Relaxed point defects in ScSiTe3 (P-1)

Each is one defect in a periodic cell, named by the atoms that it adds and removes. Nearby atoms may have rearranged, and its site needn't be the most stable one. Unless it was free, the lattice is the bulk crystal's, which may come from another functional.

One Sc vacancy (Sc9Si10Te30, charge -3), relaxed in r2SCAN+rVV10:
49
Lattice="7.6601 4.5526 6.7973 10.2884 -6.4193 -0.0184 7.4675 8.2831 -6.7424" pbc="T T T"
Te 16.99 0.826 -5.148
Te 13.728 3.101 -5.083
Te 10.32 5.093 -5.098
Si 11.893 0.066 -3.78
Si 8.648 6.49 -3.812
Si 15.901 6.311 -3.744
Sc 9.08 3.088 -3.371
Sc 12.759 5.188 -3.372
Sc 19.746 5.172 -3.372
Sc 5.549 5.348 -3.351
Sc 13.037 9.408 -3.33
Si 13.12 1.87 -3.011
Si 9.781 8.31 -2.914
Te 11.099 -1.212 -1.718
Te 7.978 5.214 -1.692
Te 15.07 5.216 -1.671
Te 22.253 5.181 -1.694
Te 7.822 1.028 -1.604
Te 4.306 3.194 -1.598
Te 11.447 3.176 -1.616
Te 18.529 3.291 -1.614
Te 11.776 7.422 -1.622
Te 18.943 7.454 -1.572
Te 15.438 9.646 -1.57
Te 14.856 0.911 -1.534
Te 10.068 -3.108 1.531
Te 6.513 -1.04 1.618
Te 13.645 -1.047 1.636
Te 6.857 3.191 1.639
Te 13.978 3.164 1.617
Te 21.11 3.18 1.646
Te 10.477 5.379 1.648
Te 17.575 5.383 1.643
Te 3.18 1.197 1.721
Te 10.313 1.222 1.734
Te 17.472 1.214 1.722
Te 14.299 7.638 1.768
Si 15.566 -1.858 3.013
Si 12.42 4.542 3.017
Sc 12.724 1.128 3.404
Sc 19.892 1.205 3.423
Sc 9.22 3.358 3.41
Sc 16.365 3.377 3.39
Si 9.503 -0.077 3.777
Si 16.709 -0.019 3.798
Si 13.544 6.39 3.812
Te 11.645 3.312 5.089
Te 15.108 1.353 5.166
Te 8.348 5.581 5.204

One Sc vacancy (Sc9Si10Te30, charge -2, atomic moments summing to 0.6 μB), relaxed in r2SCAN+rVV10:
49
Lattice="7.6601 4.5526 6.7973 10.2884 -6.4193 -0.0184 7.4675 8.2831 -6.7424" pbc="T T T"
Te 16.975 0.786 -5.167
Te 13.726 3.136 -5.087
Te 10.309 5.105 -5.098
Si 11.916 0.058 -3.776
Si 8.632 6.478 -3.797
Si 15.868 6.315 -3.683
Sc 9.087 3.067 -3.366
Sc 12.735 5.205 -3.362
Sc 19.771 5.211 -3.369
Sc 5.55 5.268 -3.378
Sc 13.046 9.424 -3.34
Si 13.119 1.888 -3.033
Si 9.765 8.321 -2.937
Te 11.128 -1.214 -1.711
Te 7.968 5.203 -1.691
Te 22.257 5.202 -1.708
Te 7.826 1.025 -1.597
Te 15.003 1.009 -1.637
Te 4.298 3.186 -1.597
Te 11.456 3.164 -1.605
Te 18.547 3.306 -1.582
Te 15.008 5.266 -1.603
Te 11.745 7.436 -1.626
Te 18.956 7.465 -1.565
Te 15.43 9.652 -1.567
Te 10.013 -3.244 1.646
Te 6.518 -1.041 1.627
Te 13.634 -1.025 1.592
Te 6.855 3.189 1.622
Te 13.987 3.17 1.62
Te 21.107 3.167 1.631
Te 10.477 5.372 1.637
Te 17.602 5.388 1.647
Te 3.165 1.211 1.716
Te 10.302 1.192 1.735
Te 17.473 1.22 1.717
Te 14.31 7.606 1.756
Si 15.562 -1.846 2.979
Si 12.414 4.538 3.014
Sc 12.728 1.146 3.4
Sc 19.887 1.185 3.419
Sc 9.219 3.359 3.404
Sc 16.373 3.376 3.395
Si 9.507 -0.076 3.796
Si 16.705 -0.015 3.79
Si 13.547 6.377 3.816
Te 11.639 3.311 5.088
Te 15.117 1.359 5.168
Te 8.337 5.577 5.204

One Si vacancy (Sc10Si9Te30, charge +2), relaxed in r2SCAN+rVV10:
49
Lattice="7.6601 4.5526 6.7973 10.2884 -6.4193 -0.0184 7.4675 8.2831 -6.7424" pbc="T T T"
Te 10.204 4.966 -5.212
Te 6.787 7.095 -5.21
Te 13.83 3.145 -4.953
Si 11.881 0.022 -3.742
Si 8.711 6.368 -3.736
Sc 16.351 2.776 -3.494
Sc 12.41 5.255 -3.481
Te 15.721 6.191 -3.533
Sc 9.027 2.969 -3.297
Sc 5.51 5.151 -3.308
Sc 13.022 9.513 -3.279
Si 9.858 8.22 -2.958
Si 13.032 1.857 -2.921
Te 11.123 -1.187 -1.65
Te 15.013 1.082 -1.572
Te 18.568 3.197 -1.584
Te 11.487 3.291 -1.552
Te 7.959 5.175 -1.649
Te 22.201 5.192 -1.611
Te 7.822 1.009 -1.515
Te 4.284 3.211 -1.51
Te 11.795 7.422 -1.54
Te 18.914 7.384 -1.542
Te 15.39 9.583 -1.534
Te 10.073 -3.379 1.515
Te 6.281 -0.978 1.57
Te 13.607 -1.025 1.661
Te 3.168 1.171 1.705
Te 6.825 3.206 1.694
Te 13.971 3.185 1.68
Te 21.11 3.177 1.681
Te 10.442 5.382 1.706
Te 17.587 5.36 1.679
Te 10.283 1.202 1.762
Te 17.444 1.199 1.803
Te 14.281 7.569 1.802
Si 15.532 -1.84 3.063
Si 12.386 4.547 3.072
Sc 12.397 -3.058 3.386
Sc 12.764 1.193 3.464
Sc 19.86 1.191 3.484
Sc 9.196 3.406 3.452
Sc 16.351 3.36 3.466
Si 9.579 0.043 3.843
Si 16.669 -0.008 3.889
Si 13.527 6.371 3.91
Te 11.601 3.307 5.147
Te 18.606 -0.835 5.274
Te 15.08 1.365 5.269

One Si vacancy (Sc10Si9Te30, charge -2), relaxed in r2SCAN+rVV10:
49
Lattice="7.6601 4.5526 6.7973 10.2884 -6.4193 -0.0184 7.4675 8.2831 -6.7424" pbc="T T T"
Te 17.087 0.882 -5.15
Te 13.802 3.134 -5.067
Te 10.369 5.089 -5.137
Si 11.877 0.028 -3.76
Si 8.747 6.451 -3.784
Sc 9.096 3.068 -3.372
Sc 16.24 3.234 -3.381
Sc 5.558 5.283 -3.38
Sc 12.831 5.358 -3.371
Sc 13.065 9.45 -3.343
Si 13.032 1.89 -3.006
Si 9.874 8.278 -2.951
Te 11.103 -1.237 -1.705
Te 7.972 5.213 -1.701
Te 22.257 5.214 -1.677
Te 15.238 5.398 -1.748
Te 18.691 7.343 -1.742
Te 15.448 9.344 -1.735
Te 7.826 1.048 -1.611
Te 14.98 1.109 -1.627
Te 4.3 3.232 -1.619
Te 18.576 3.215 -1.586
Te 11.484 3.278 -1.615
Te 11.786 7.455 -1.552
Te 13.628 -1.031 1.586
Te 13.932 3.143 1.649
Te 6.837 3.211 1.619
Te 17.593 5.376 1.646
Te 3.156 1.211 1.712
Te 17.443 1.207 1.737
Te 21.117 3.191 1.651
Te 10.436 5.313 1.661
Te 14.314 7.659 1.738
Te 9.962 -2.913 1.767
Te 6.724 -0.922 1.777
Te 10.175 1.024 1.776
Si 15.539 -1.854 2.986
Si 12.384 4.534 3.039
Sc 12.349 -3.024 3.378
Si 8.974 -0.93 3.384
Sc 12.581 1.065 3.405
Sc 19.859 1.14 3.413
Sc 9.174 3.188 3.413
Sc 16.321 3.356 3.404
Si 16.667 -0.027 3.821
Si 13.541 6.394 3.794
Te 11.611 3.292 5.099
Te 15.047 1.339 5.172
Te 8.33 5.54 5.184

One Si vacancy (Sc10Si9Te30, charge -4), relaxed in r2SCAN+rVV10:
49
Lattice="7.6601 4.5526 6.7973 10.2884 -6.4193 -0.0184 7.4675 8.2831 -6.7424" pbc="T T T"
Te 17.084 0.874 -5.157
Te 13.791 3.112 -5.075
Te 10.35 5.082 -5.14
Si 11.881 0.043 -3.752
Si 8.753 6.472 -3.795
Sc 9.105 3.081 -3.379
Sc 16.233 3.279 -3.385
Sc 5.566 5.294 -3.391
Sc 12.874 5.372 -3.382
Sc 13.129 9.414 -3.343
Si 13.037 1.902 -3.002
Si 9.883 8.301 -2.957
Te 11.105 -1.225 -1.704
Te 7.979 5.224 -1.705
Te 22.237 5.191 -1.701
Te 15.181 5.31 -1.719
Te 18.826 7.37 -1.682
Te 15.405 9.501 -1.676
Te 7.823 1.05 -1.614
Te 14.966 1.072 -1.63
Te 4.305 3.226 -1.624
Te 18.569 3.21 -1.577
Te 11.461 3.262 -1.62
Te 11.783 7.449 -1.554
Te 13.633 -1.022 1.585
Te 6.844 3.215 1.611
Te 17.596 5.374 1.647
Te 10.002 -3.071 1.709
Te 6.588 -0.946 1.718
Te 10.235 1.11 1.749
Te 3.175 1.235 1.735
Te 17.436 1.199 1.74
Te 13.955 3.161 1.653
Te 21.111 3.197 1.658
Te 10.45 5.35 1.663
Te 14.312 7.649 1.738
Si 15.53 -1.876 2.991
Si 12.38 4.522 3.035
Sc 12.284 -2.986 3.377
Si 8.971 -0.932 3.384
Sc 12.538 1.051 3.416
Sc 19.85 1.128 3.425
Sc 9.18 3.14 3.418
Sc 16.312 3.341 3.413
Si 16.663 -0.049 3.829
Si 13.537 6.38 3.786
Te 11.623 3.314 5.108
Te 15.065 1.339 5.175
Te 8.333 5.548 5.192

One Si vacancy (Sc10Si9Te30, charge +1, atomic moments summing to 0.6 μB), loosely relaxed in r2SCAN+rVV10:
49
Lattice="7.6601 4.5526 6.7973 10.2884 -6.4193 -0.0184 7.4675 8.2831 -6.7424" pbc="T T T"
Te 10.23 5.026 -5.213
Te 6.798 7.179 -5.139
Te 13.888 3.109 -4.993
Si 11.888 0.029 -3.763
Si 8.734 6.398 -3.723
Sc 12.611 5.369 -3.61
Sc 16.331 2.858 -3.358
Sc 9.073 3.016 -3.327
Sc 5.526 5.186 -3.321
Sc 19.866 5.238 -3.278
Si 13.03 1.878 -2.96
Te 15.689 5.88 -3.011
Si 9.878 8.249 -2.947
Te 11.111 -1.206 -1.693
Te 7.968 5.17 -1.655
Te 7.833 1.02 -1.564
Te 4.284 3.206 -1.552
Te 11.533 3.375 -1.633
Te 22.273 5.177 -1.65
Te 11.845 7.428 -1.587
Te 14.954 1.062 -1.548
Te 18.613 3.183 -1.512
Te 15.341 9.596 -1.512
Te 19.026 7.451 -1.448
Te 6.204 -0.88 1.417
Te 6.825 3.211 1.635
Te 13.944 3.168 1.647
Te 9.969 -3.275 1.728
Te 13.575 -1.047 1.653
Te 17.452 1.218 1.749
Te 3.052 1.251 1.705
Te 21.128 3.189 1.66
Te 10.425 5.333 1.676
Te 17.598 5.379 1.652
Te 14.299 7.61 1.777
Te 10.164 0.957 1.877
Si 15.538 -1.843 3.014
Si 12.38 4.547 3.047
Sc 5.549 1.16 3.332
Sc 12.737 1.178 3.446
Sc 19.861 1.171 3.434
Sc 9.168 3.335 3.435
Sc 16.341 3.366 3.42
Si 16.661 0.001 3.828
Si 13.536 6.378 3.863
Si 9.511 -0.14 4.038
Te 11.592 3.307 5.11
Te 18.591 -0.829 5.219
Te 15.092 1.375 5.229

One Si vacancy (Sc10Si9Te30, charge -1, atomic moments summing to 0.6 μB), relaxed in r2SCAN+rVV10:
49
Lattice="7.6601 4.5526 6.7973 10.2884 -6.4193 -0.0184 7.4675 8.2831 -6.7424" pbc="T T T"
Te 17.09 0.879 -5.154
Te 13.797 3.122 -5.055
Te 10.347 5.08 -5.142
Si 11.883 0.021 -3.764
Si 8.743 6.451 -3.774
Sc 9.084 3.058 -3.362
Sc 16.247 3.193 -3.39
Sc 5.556 5.275 -3.377
Sc 12.772 5.327 -3.375
Sc 13.05 9.467 -3.329
Si 13.039 1.874 -2.987
Si 9.877 8.279 -2.95
Te 15.226 5.418 -1.782
Te 18.697 7.364 -1.777
Te 11.101 -1.232 -1.704
Te 7.972 5.211 -1.696
Te 22.252 5.224 -1.666
Te 15.465 9.349 -1.744
Te 7.806 1.033 -1.605
Te 14.993 1.109 -1.609
Te 4.295 3.237 -1.612
Te 18.586 3.226 -1.584
Te 11.484 3.263 -1.596
Te 11.792 7.453 -1.548
Te 13.623 -1.029 1.584
Te 6.827 3.198 1.615
Te 13.933 3.159 1.631
Te 21.121 3.185 1.646
Te 10.423 5.315 1.643
Te 17.609 5.39 1.639
Te 3.163 1.201 1.702
Te 17.442 1.213 1.73
Te 14.315 7.656 1.737
Te 9.949 -2.919 1.776
Te 6.716 -0.939 1.808
Te 10.189 1.009 1.814
Si 15.538 -1.857 2.985
Si 12.377 4.548 3.021
Sc 12.366 -3.041 3.364
Si 8.973 -0.931 3.383
Sc 12.642 1.096 3.409
Sc 19.86 1.148 3.411
Sc 9.165 3.232 3.422
Sc 16.331 3.365 3.397
Si 16.673 -0.027 3.808
Si 13.532 6.403 3.797
Te 11.614 3.299 5.088
Te 15.068 1.342 5.177
Te 8.326 5.545 5.188

One Si vacancy (Sc10Si9Te30, charge -3, atomic moments summing to 0.6 μB), relaxed in r2SCAN+rVV10:
49
Lattice="7.6601 4.5526 6.7973 10.2884 -6.4193 -0.0184 7.4675 8.2831 -6.7424" pbc="T T T"
Te 17.081 0.878 -5.154
Te 13.797 3.126 -5.073
Te 10.361 5.081 -5.137
Si 11.878 0.037 -3.758
Si 8.749 6.461 -3.794
Sc 9.099 3.073 -3.378
Sc 16.236 3.263 -3.385
Sc 5.561 5.288 -3.388
Sc 12.857 5.37 -3.376
Sc 13.095 9.433 -3.341
Si 13.032 1.898 -3.006
Si 9.878 8.289 -2.961
Te 11.105 -1.229 -1.704
Te 7.975 5.218 -1.708
Te 22.246 5.201 -1.684
Te 15.212 5.36 -1.732
Te 18.752 7.354 -1.716
Te 15.43 9.408 -1.709
Te 7.826 1.05 -1.613
Te 14.973 1.092 -1.634
Te 4.304 3.229 -1.623
Te 18.574 3.212 -1.586
Te 11.469 3.274 -1.622
Te 11.781 7.453 -1.554
Te 13.634 -1.027 1.589
Te 6.84 3.213 1.619
Te 17.592 5.373 1.646
Te 9.981 -2.982 1.742
Te 6.664 -0.931 1.749
Te 3.167 1.224 1.718
Te 17.441 1.204 1.741
Te 13.946 3.15 1.656
Te 21.113 3.192 1.656
Te 10.441 5.331 1.668
Te 14.312 7.655 1.737
Te 10.203 1.065 1.763
Si 15.537 -1.865 2.995
Si 12.382 4.527 3.04
Sc 12.321 -3.007 3.377
Si 8.973 -0.933 3.384
Sc 12.555 1.054 3.41
Sc 19.855 1.134 3.422
Sc 9.176 3.159 3.42
Sc 16.317 3.349 3.411
Si 16.666 -0.036 3.828
Si 13.539 6.386 3.79
Te 11.617 3.298 5.106
Te 15.053 1.342 5.171
Te 8.334 5.547 5.188

One Te vacancy (Sc10Si10Te29, charge +2), relaxed in r2SCAN+rVV10:
49
Lattice="7.6601 4.5526 6.7973 10.2884 -6.4193 -0.0184 7.4675 8.2831 -6.7424" pbc="T T T"
Te 13.749 3.194 -5.159
Te 10.212 5.141 -5.113
Te 16.841 0.826 -4.922
Si 15.839 6.517 -3.771
Si 8.629 6.464 -3.668
Si 12.093 -0.245 -3.645
Si 12.239 2.021 -3.588
Sc 16.283 3.318 -3.496
Sc 5.581 4.902 -3.476
Sc 12.641 5.353 -3.412
Sc 9.092 3.125 -3.251
Si 9.809 8.299 -2.911
Te 15.073 5.214 -1.711
Te 22.247 5.231 -1.664
Te 11.205 -1.336 -1.619
Te 7.903 1.006 -1.575
Te 4.321 3.131 -1.604
Te 11.487 3.235 -1.574
Te 18.488 3.295 -1.599
Te 7.827 5.203 -1.628
Te 11.765 7.474 -1.554
Te 18.947 7.477 -1.552
Te 15.408 9.665 -1.543
Te 10 -3.098 1.549
Te 6.435 -0.97 1.583
Te 13.636 -1.022 1.578
Te 21.152 3.032 1.572
Te 6.848 3.182 1.623
Te 14.108 3.152 1.632
Te 10.526 5.303 1.591
Te 3.116 1.216 1.75
Te 10.335 1.215 1.724
Te 17.481 1.209 1.73
Te 17.874 5.505 1.736
Te 14.403 7.491 1.704
Si 15.558 -1.852 2.976
Si 12.457 4.493 2.987
Sc 12.408 -2.979 3.389
Sc 19.878 1.008 3.4
Sc 5.568 1.216 3.412
Sc 12.758 1.165 3.41
Sc 9.222 3.34 3.397
Sc 16.434 3.329 3.477
Si 9.545 0.028 3.822
Si 16.703 -0.031 3.812
Si 13.61 6.306 3.825
Te 11.657 3.311 5.075
Te 15.138 1.362 5.196
Te 8.335 5.522 5.222

One Te vacancy (Sc10Si10Te29, charge -1, atomic moments summing to 0.6 μB), relaxed in r2SCAN+rVV10:
49
Lattice="7.6601 4.5526 6.7973 10.2884 -6.4193 -0.0184 7.4675 8.2831 -6.7424" pbc="T T T"
Te 17.092 0.875 -5.197
Te 10.347 5.073 -5.19
Te 13.79 3.07 -5.129
Si 11.899 0.041 -3.781
Si 8.737 6.433 -3.792
Sc 16.265 3.115 -3.503
Sc 12.728 5.305 -3.521
Si 15.662 6.069 -3.549
Sc 9.101 3.122 -3.367
Sc 5.603 5.31 -3.382
Sc 13.063 9.427 -3.355
Si 13.052 1.898 -3.019
Si 9.889 8.27 -2.972
Te 11.131 -1.196 -1.706
Te 7.996 5.245 -1.665
Te 22.237 5.178 -1.693
Te 7.848 1.077 -1.607
Te 15.014 1.166 -1.636
Te 18.549 3.247 -1.624
Te 4.32 3.275 -1.614
Te 11.542 3.329 -1.63
Te 11.86 7.408 -1.609
Te 18.919 7.389 -1.569
Te 15.406 9.582 -1.561
Te 10 -3.142 1.582
Te 6.565 -0.992 1.59
Te 13.622 -1.016 1.611
Te 6.848 3.204 1.632
Te 21.142 3.202 1.643
Te 3.187 1.216 1.688
Te 17.453 1.229 1.743
Te 13.961 3.172 1.66
Te 10.455 5.354 1.656
Te 17.599 5.404 1.658
Te 14.326 7.653 1.735
Te 10.222 1.076 1.819
Si 15.548 -1.853 2.999
Si 12.402 4.57 3.041
Sc 12.344 -3.059 3.352
Sc 12.684 1.135 3.439
Sc 19.884 1.186 3.412
Sc 9.196 3.31 3.426
Sc 16.355 3.387 3.419
Si 9.384 -0.288 3.829
Si 16.684 -0.018 3.815
Si 13.555 6.424 3.814
Te 11.622 3.33 5.105
Te 15.09 1.355 5.189
Te 8.345 5.581 5.194

One interstitial Sc atom (Sc11Si10Te30, charge +3), relaxed in r2SCAN+rVV10:
51
Lattice="7.6601 4.5526 6.7973 10.2884 -6.4193 -0.0184 7.4675 8.2831 -6.7424" pbc="T T T"
Te 17.061 0.846 -5.163
Te 10.341 5.112 -5.178
Te 13.778 3.081 -5.033
Si 11.881 0.079 -3.868
Si 8.731 6.467 -3.781
Si 15.857 6.408 -3.562
Sc 9.115 3.162 -3.428
Sc 5.552 5.236 -3.371
Sc 16.145 2.937 -3.306
Sc 12.635 5.16 -3.313
Si 9.882 8.298 -2.977
Si 13.015 1.859 -2.941
Te 11.186 -1.247 -1.752
Te 7.876 1.084 -1.676
Te 7.983 5.227 -1.695
Te 14.927 0.989 -1.553
Te 4.315 3.212 -1.555
Te 11.408 3.21 -1.557
Te 18.571 3.267 -1.631
Te 15.049 5.11 -1.594
Te 22.269 5.281 -1.625
Te 11.836 7.474 -1.616
Te 18.999 7.464 -1.531
Te 15.414 9.699 -1.51
Sc 8.85 -1.058 -0.006
Te 13.634 -1.017 1.595
Te 13.961 3.145 1.592
Te 6.833 3.233 1.614
Te 21.117 3.178 1.639
Te 10.473 5.34 1.589
Te 17.587 5.432 1.585
Te 9.976 -3.189 1.663
Te 6.493 -1.001 1.681
Te 10.22 1.107 1.713
Te 17.524 1.203 1.692
Te 3.202 1.266 1.708
Te 14.3 7.616 1.762
Si 15.558 -1.81 3.007
Si 12.386 4.512 2.995
Sc 16.376 3.373 3.218
Sc 12.442 -3.02 3.403
Sc 12.712 1.133 3.368
Sc 19.947 1.09 3.379
Sc 9.155 3.406 3.402
Sc 5.567 1.296 3.455
Si 16.78 -0.005 3.784
Si 13.461 6.386 3.799
Si 9.526 -0.018 3.934
Te 11.597 3.26 5.038
Te 15.138 1.388 5.159
Te 8.369 5.597 5.242

One interstitial Sc atom (Sc11Si10Te30, charge +2, atomic moments summing to 0.7 μB), relaxed in r2SCAN+rVV10:
51
Lattice="7.6601 4.5526 6.7973 10.2884 -6.4193 -0.0184 7.4675 8.2831 -6.7424" pbc="T T T"
Te 17.057 0.851 -5.158
Te 10.335 5.108 -5.18
Te 13.775 3.079 -5.036
Si 11.86 0.049 -3.859
Si 8.729 6.464 -3.783
Si 15.85 6.4 -3.582
Sc 9.106 3.132 -3.437
Sc 5.544 5.235 -3.373
Sc 16.141 2.962 -3.304
Sc 12.641 5.163 -3.32
Si 13.002 1.841 -2.955
Si 9.875 8.296 -2.974
Te 11.287 -1.245 -1.688
Te 7.836 1.113 -1.689
Te 7.982 5.223 -1.705
Te 14.926 0.994 -1.565
Te 4.294 3.218 -1.574
Te 11.408 3.202 -1.563
Te 18.57 3.261 -1.621
Te 15.043 5.122 -1.587
Te 22.269 5.268 -1.636
Te 11.825 7.468 -1.612
Te 18.997 7.471 -1.54
Te 15.418 9.69 -1.514
Sc 8.858 -1.078 -0.098
Te 13.635 -1.018 1.601
Te 6.837 3.218 1.618
Te 14.013 3.166 1.625
Te 21.12 3.182 1.627
Te 10.467 5.342 1.589
Te 17.59 5.426 1.581
Te 9.974 -3.201 1.67
Te 6.492 -1.014 1.68
Te 10.223 1.116 1.718
Te 17.501 1.222 1.698
Te 3.201 1.264 1.714
Te 14.29 7.627 1.741
Si 15.566 -1.813 3.005
Si 12.392 4.513 2.984
Sc 12.429 -3.014 3.401
Sc 19.922 1.12 3.373
Sc 12.724 1.165 3.361
Sc 5.576 1.273 3.449
Sc 9.175 3.407 3.4
Sc 16.436 3.408 3.367
Si 16.774 0.002 3.779
Si 13.448 6.403 3.785
Si 9.522 -0.027 3.917
Te 11.608 3.28 5.049
Te 15.106 1.331 5.18
Te 8.365 5.596 5.232

One interstitial Si atom (Sc10Si11Te30, charge +2), relaxed in r2SCAN+rVV10:
51
Lattice="7.6601 4.5526 6.7973 10.2884 -6.4193 -0.0184 7.4675 8.2831 -6.7424" pbc="T T T"
Te 17.075 0.865 -5.169
Te 10.336 5.086 -5.16
Te 13.788 3.082 -5.041
Si 11.901 0.022 -3.888
Si 8.736 6.465 -3.783
Si 15.856 6.408 -3.491
Sc 9.076 3.093 -3.411
Sc 5.556 5.229 -3.419
Sc 16.139 2.95 -3.303
Sc 12.625 5.125 -3.31
Si 13.012 1.823 -2.977
Si 9.885 8.303 -2.988
Te 11.204 -1.247 -1.78
Te 7.971 5.22 -1.716
Te 14.928 0.97 -1.583
Te 7.812 1.072 -1.629
Te 4.298 3.235 -1.619
Te 11.406 3.158 -1.573
Te 18.576 3.269 -1.636
Te 15.02 5.089 -1.557
Te 22.28 5.285 -1.631
Te 11.85 7.47 -1.641
Te 19.012 7.484 -1.503
Te 15.422 9.731 -1.504
Si 8.701 -1.208 0.016
Te 13.631 -0.999 1.612
Te 13.989 3.149 1.629
Te 6.839 3.241 1.619
Te 21.148 3.178 1.559
Te 10.465 5.335 1.561
Te 17.591 5.401 1.593
Te 9.943 -3.172 1.705
Te 6.518 -1.023 1.705
Te 10.236 1.108 1.749
Te 17.483 1.238 1.69
Te 3.207 1.295 1.717
Te 14.317 7.621 1.712
Si 15.568 -1.784 3.014
Si 12.391 4.546 2.973
Sc 19.935 1.139 3.325
Sc 16.396 3.407 3.331
Sc 12.432 -2.986 3.409
Sc 12.682 1.171 3.379
Sc 5.594 1.308 3.443
Sc 9.198 3.391 3.384
Si 16.792 0.021 3.793
Si 13.492 6.407 3.775
Si 9.539 0.001 3.951
Te 11.63 3.324 5.057
Te 15.126 1.349 5.198
Te 8.404 5.617 5.205

One interstitial Si atom (Sc10Si11Te30, charge +4), loosely relaxed in r2SCAN+rVV10:
51
Lattice="7.6601 4.5526 6.7973 10.2884 -6.4193 -0.0184 7.4675 8.2831 -6.7424" pbc="T T T"
Te 6.852 7.255 -5.278
Te 10.312 5.013 -5.188
Te 13.806 3.12 -5.071
Si 11.865 0.091 -3.834
Si 8.789 6.362 -3.762
Si 15.703 6.443 -3.652
Sc 9.047 3.014 -3.357
Sc 12.614 5.208 -3.369
Sc 16.096 3.051 -3.299
Sc 5.464 5.099 -3.206
Sc 13.272 9.385 -3.208
Si 13.004 1.902 -2.974
Si 9.806 8.262 -2.932
Te 11.128 -1.126 -1.73
Te 18.541 3.292 -1.659
Te 22.282 5.115 -1.704
Te 7.955 5.229 -1.681
Te 7.812 1.033 -1.576
Te 14.966 1.054 -1.615
Te 11.411 3.247 -1.568
Te 15.049 5.175 -1.615
Te 11.752 7.457 -1.584
Te 4.271 3.194 -1.52
Te 19.021 7.424 -1.535
Te 15.543 9.527 -1.507
Si 10.845 -5.293 0.785
Te 10.062 -2.948 1.53
Te 6.427 -1.041 1.582
Te 13.701 -1.026 1.589
Te 2.994 1.164 1.58
Te 6.841 3.068 1.637
Te 13.955 3.215 1.614
Te 21.196 3.293 1.614
Te 17.566 5.402 1.592
Te 10.379 1.101 1.668
Te 17.466 1.241 1.734
Te 10.322 5.377 1.763
Te 14.246 7.669 1.772
Si 15.602 -1.91 2.988
Si 12.373 4.561 3.027
Sc 9.299 3.126 3.346
Sc 12.447 -2.929 3.401
Sc 12.82 1.181 3.399
Sc 19.926 1.411 3.352
Sc 16.342 3.421 3.388
Si 9.655 -0.121 3.763
Si 16.62 0.017 3.766
Si 13.526 6.388 3.853
Te 8.46 5.592 5.042
Te 11.66 3.262 5.089
Te 15.14 1.365 5.232

One interstitial Si atom (Sc10Si11Te30, charge -2), loosely relaxed in r2SCAN+rVV10:
51
Lattice="7.6601 4.5526 6.7973 10.2884 -6.4193 -0.0184 7.4675 8.2831 -6.7424" pbc="T T T"
Te 10.329 5.051 -5.138
Te 6.73 7.058 -5.088
Te 13.697 2.955 -4.994
Si 8.762 6.44 -3.746
Sc 12.743 5.225 -3.402
Sc 16.145 2.862 -3.308
Sc 9.085 3.055 -3.345
Sc 5.504 5.19 -3.285
Si 12.844 1.662 -2.981
Si 9.898 8.31 -2.984
Te 15.282 5.326 -1.973
Te 7.995 5.229 -1.658
Te 22.123 5.219 -1.744
Te 18.878 7.496 -1.655
Te 14.812 0.953 -1.551
Te 11.458 3.244 -1.584
Te 18.572 3.229 -1.616
Te 11.834 7.444 -1.599
Te 7.855 1.092 -1.541
Te 4.288 3.233 -1.506
Te 15.42 9.91 -1.483
Te 10.949 -1.22 -1.184
Te 10.031 -4.23 1.327
Si 10.374 -1.743 1.417
Te 6.314 -0.953 1.54
Te 13.706 -0.971 1.634
Te 6.88 3.234 1.637
Te 21.173 3.22 1.624
Te 17.555 5.463 1.579
Te 3.29 1.211 1.705
Te 10.364 1.384 1.747
Te 14.075 3.268 1.71
Te 10.529 5.555 1.692
Te 17.465 1.277 1.765
Te 14.297 7.624 1.805
Si 8.449 -1.52 2.713
Si 15.59 -1.823 3.028
Si 19.35 4.357 2.995
Si 12.428 4.608 3.036
Sc 12.099 -3.015 3.096
Sc 9.256 3.513 3.346
Sc 5.631 1.217 3.441
Sc 12.785 1.224 3.428
Sc 19.808 1.483 3.532
Sc 16.565 3.462 3.516
Si 16.721 0.012 3.829
Si 9.442 0.216 3.855
Si 13.546 6.422 3.898
Te 11.643 3.359 5.092
Te 8.43 5.611 5.105
Te 15.125 1.37 5.211

One interstitial Si atom (Sc10Si11Te30, charge -4), loosely relaxed in r2SCAN+rVV10:
51
Lattice="7.6601 4.5526 6.7973 10.2884 -6.4193 -0.0184 7.4675 8.2831 -6.7424" pbc="T T T"
Te 10.322 5.049 -5.253
Te 13.884 2.96 -5.149
Te 6.814 7.204 -5.135
Si 8.775 6.382 -3.803
Si 16.001 6.511 -3.654
Sc 12.777 5.199 -3.551
Sc 9.057 2.958 -3.501
Sc 5.543 5.17 -3.374
Sc 16.177 2.918 -3.304
Sc 19.819 5.245 -3.278
Sc 13.13 9.432 -3.29
Si 12.944 1.607 -3.206
Si 9.899 8.206 -2.969
Te 11.498 3.209 -1.938
Te 8.031 5.131 -1.744
Te 15.042 5.088 -1.706
Te 14.844 0.94 -1.645
Te 7.877 1.077 -1.6
Te 18.588 3.089 -1.557
Te 22.269 5.136 -1.636
Te 11.827 7.315 -1.632
Te 4.339 3.279 -1.512
Te 15.383 9.492 -1.498
Te 18.981 7.292 -1.412
Te 11.089 -0.972 -1.23
Te 10.438 2.273 1.168
Si 10.461 -0.223 1.423
Te 17.576 5.386 1.528
Te 6.596 -1.013 1.619
Te 21.248 3.13 1.583
Te 9.974 -3.367 1.739
Te 13.608 -1.101 1.702
Te 6.925 3.137 1.718
Te 3.211 1.223 1.765
Te 17.462 1.173 1.792
Te 14.075 3.231 1.767
Te 14.24 7.535 1.756
Te 10.418 5.609 1.94
Si 15.612 -1.895 3.048
Si 19.382 4.26 2.961
Si 12.361 4.497 3.092
Sc 12.304 1.077 3.202
Sc 9.296 3.182 3.527
Sc 16.597 3.408 3.513
Sc 19.804 1.503 3.599
Si 9.778 0.062 3.795
Si 16.699 -0.035 3.902
Si 13.505 6.348 3.89
Te 15.03 1.357 5.106
Te 11.681 3.261 5.198
Te 18.655 -0.803 5.255
